Relaxed structures: Cmcm ZrSi2(010) on I4/mmm Ba4As2O(001)

2 cells of ZrSi2(010) on 1 of Ba4As2O(001), with [10-1] along [010]; the film is strained by −0.9% and −1.4% in the plane and +1.1% along its normal. The learned potential PET-MAD placed the film on the substrate, for up to three pairs of terminations. DFT then relaxed up to 6 Å on each side of the interface, with the rest of the substrate held and the rest of the film rigid, and the same atoms of each slab alone.

The interface (6 As, 12 Ba, 3 O, 16 Si and 8 Zr atoms), relaxed in r2SCAN+rVV10:
45
Lattice="5.1361 0 0 0 5.1361 0 0 0 53.76" pbc="T T F"
Ba 0.001 0.014 7.419
As 2.565 2.566 8.152
O 0.003 0.004 9.983
Ba 2.565 0.003 10.395
Ba 5.133 2.574 10.399
As 2.568 2.568 12.889
Ba 0 0 13.567
Ba 2.568 2.568 16.149
As 0 0 16.828
Ba 2.568 0 19.169
Ba 0 2.568 19.169
O 2.568 2.568 19.169
As 0 0 21.51
Ba 2.568 2.568 22.189
Ba 0 0 24.77
As 2.568 2.568 25.449
O 0.001 5.135 27.499
Ba 0.001 2.567 27.731
Ba 2.569 5.135 27.731
As 2.57 2.566 30.118
Ba 0.002 5.133 30.839
Si 2.571 2.564 32.607
Si 0.004 5.132 33.921
Zr 0.004 2.564 33.964
Zr 2.572 5.132 33.964
Si 1.284 1.276 36.09
Si 3.858 1.277 36.089
Si 1.286 3.85 36.089
Si 3.859 3.851 36.09
Zr 2.572 2.564 38.256
Zr 0.004 5.132 38.256
Si 0.004 2.564 39.076
Si 2.572 5.132 39.076
Si 3.858 1.278 40.617
Si 1.29 3.846 40.617
Zr 1.29 1.279 41.44
Zr 3.858 3.847 41.44
Si 0.007 2.562 43.593
Si 2.575 2.564 43.589
Si 0.006 5.132 43.589
Si 2.575 5.131 43.593
Zr 3.854 1.277 45.712
Zr 1.286 3.845 45.712
Si 1.285 1.277 46.351
Si 3.853 3.845 46.351

The strained slab of Cmcm ZrSi2(010) alone (16 Si and 8 Zr atoms), relaxed in r2SCAN+rVV10:
24
Lattice="5.1361 0 0 0 5.1361 0 0 0 26.88" pbc="T T F"
Si 2.574 2.563 6.888
Si 0.006 5.131 6.888
Zr 0.006 2.562 7.545
Zr 2.574 5.13 7.545
Si 1.289 1.278 9.69
Si 3.857 1.278 9.691
Si 1.289 3.846 9.691
Si 3.857 3.846 9.69
Zr 2.574 2.562 11.848
Zr 0.006 5.13 11.848
Si 0.006 2.563 12.668
Si 2.574 5.131 12.668
Si 3.86 1.277 14.209
Si 1.292 3.845 14.209
Zr 1.292 1.278 15.032
Zr 3.86 3.846 15.032
Si 0.009 2.561 17.185
Si 2.577 2.563 17.181
Si 0.009 5.131 17.181
Si 2.577 5.129 17.185
Zr 3.856 1.276 19.304
Zr 1.288 3.844 19.304
Si 1.287 1.276 19.943
Si 3.855 3.844 19.943

The interface (6 As, 12 Ba, 3 O, 16 Si and 8 Zr atoms), relaxed in r2SCAN+rVV10:
45
Lattice="5.1361 0 0 0 5.1361 0 0 0 51.84" pbc="T T F"
Ba 0.001 0.014 6.666
As 2.565 2.566 7.399
O 0.003 0.004 9.23
Ba 2.565 0.003 9.642
Ba 5.133 2.574 9.646
As 2.568 2.568 12.136
Ba 0 0 12.815
Ba 2.568 2.568 15.396
As 0 0 16.075
Ba 2.568 0 18.416
Ba 0 2.568 18.416
O 2.568 2.568 18.416
As 0 0 20.757
Ba 2.568 2.568 21.436
Ba 0 0 24.017
As 2.568 2.568 24.696
Ba 2.568 0 27.009
Ba 0 2.568 27.025
O 0 5.135 27.023
As 2.571 2.567 29.38
Ba 0 0 29.866
Zr 2.573 2.566 32.172
Zr 0.006 5.135 32.677
Si 0.005 2.567 32.87
Si 2.574 5.134 32.869
Si 3.832 1.308 34.585
Si 1.316 3.825 34.585
Zr 1.291 1.284 35.453
Zr 3.857 3.849 35.453
Si 0.006 2.565 37.603
Si 2.574 2.567 37.602
Si 0.006 5.135 37.602
Si 2.575 5.133 37.603
Zr 3.856 1.283 39.754
Zr 1.288 3.851 39.754
Si 1.288 1.284 40.573
Si 3.856 3.852 40.573
Si 2.574 2.565 42.129
Si 0.006 5.133 42.129
Zr 0.007 2.564 42.897
Zr 2.575 5.132 42.897
Si 1.29 1.283 45.086
Si 3.865 1.274 45.084
Si 1.297 3.843 45.084
Si 3.858 3.851 45.086

The strained slab of Cmcm ZrSi2(010) alone (16 Si and 8 Zr atoms), relaxed in r2SCAN+rVV10:
24
Lattice="5.1361 0 0 0 5.1361 0 0 0 25.6" pbc="T T F"
Si 2.589 5.128 5.668
Zr 2.59 2.56 6.399
Zr 0.021 5.128 6.399
Si 0.022 2.56 7.18
Si 3.753 1.155 8.447
Si 1.427 3.965 8.447
Zr 1.246 1.336 9.459
Zr 3.934 3.784 9.459
Si 0.022 2.559 11.608
Si 2.59 2.561 11.606
Si 0.022 5.129 11.606
Si 2.59 5.127 11.608
Zr 3.871 1.277 13.758
Zr 1.303 3.845 13.758
Si 1.304 1.277 14.578
Si 3.872 3.845 14.578
Si 2.589 2.559 16.133
Si 0.021 5.127 16.133
Zr 0.022 2.558 16.901
Zr 2.59 5.125 16.901
Si 1.306 1.277 19.091
Si 3.881 1.268 19.089
Si 1.313 3.836 19.089
Si 3.874 3.845 19.091

The interface (6 As, 12 Ba, 3 O, 16 Si and 8 Zr atoms), relaxed in r2SCAN+rVV10:
45
Lattice="5.1361 0 0 0 5.1361 0 0 0 51.84" pbc="T T F"
Ba 0.001 0.014 6.657
As 2.565 2.566 7.39
O 0.003 0.004 9.221
Ba 2.565 0.003 9.633
Ba 5.133 2.574 9.637
As 2.568 2.568 12.127
Ba 0 0 12.806
Ba 2.568 2.568 15.387
As 0 0 16.066
Ba 2.568 0 18.407
Ba 0 2.568 18.407
O 2.568 2.568 18.407
As 0 0 20.748
Ba 2.568 2.568 21.427
Ba 0 0 24.008
As 2.568 2.568 24.687
O 5.132 5.13 26.726
Ba 2.563 0.008 26.972
Ba 0.011 2.561 26.965
As 2.583 2.574 29.353
Ba 4.995 5.005 29.962
Si 2.791 2.76 31.881
Si 2.859 0.234 32.609
Si 0.275 2.818 32.606
Si 0.33 0.283 32.892
Zr 1.588 1.543 34.865
Zr 4.212 4.167 34.899
Si 4.166 1.588 35.649
Si 1.633 4.121 35.65
Si 2.899 0.286 37.208
Si 0.331 2.854 37.208
Zr 0.332 0.287 38.03
Zr 2.9 2.855 38.03
Si 1.616 1.571 40.18
Si 4.184 1.569 40.182
Si 1.616 4.137 40.182
Si 4.184 4.139 40.18
Zr 2.898 0.286 42.302
Zr 0.33 2.854 42.302
Si 0.33 0.287 43.229
Si 2.898 2.855 43.229
Si 1.617 1.572 44.917
Si 4.184 4.14 44.917
Zr 4.183 1.572 45.274
Zr 1.615 4.14 45.274

The strained slab of Cmcm ZrSi2(010) alone (16 Si and 8 Zr atoms), relaxed in r2SCAN+rVV10:
24
Lattice="5.1361 0 0 0 5.1361 0 0 0 25.6" pbc="T T F"
Si 0.332 0.286 6.511
Si 2.901 0.286 6.49
Si 0.333 2.854 6.49
Si 2.9 2.854 6.511
Zr 1.616 1.571 8.726
Zr 4.184 4.139 8.726
Si 4.184 1.57 9.44
Si 1.616 4.138 9.44
Si 2.9 0.286 11.024
Si 0.332 2.855 11.024
Zr 0.332 0.287 11.846
Zr 2.9 2.855 11.846
Si 1.617 1.572 13.996
Si 4.185 1.57 13.997
Si 1.617 4.138 13.997
Si 4.185 4.14 13.996
Zr 2.898 0.286 16.118
Zr 0.331 2.855 16.118
Si 0.331 0.287 17.045
Si 2.899 2.856 17.045
Si 1.617 1.572 18.733
Si 4.185 4.141 18.733
Zr 4.183 1.572 19.09
Zr 1.615 4.14 19.09
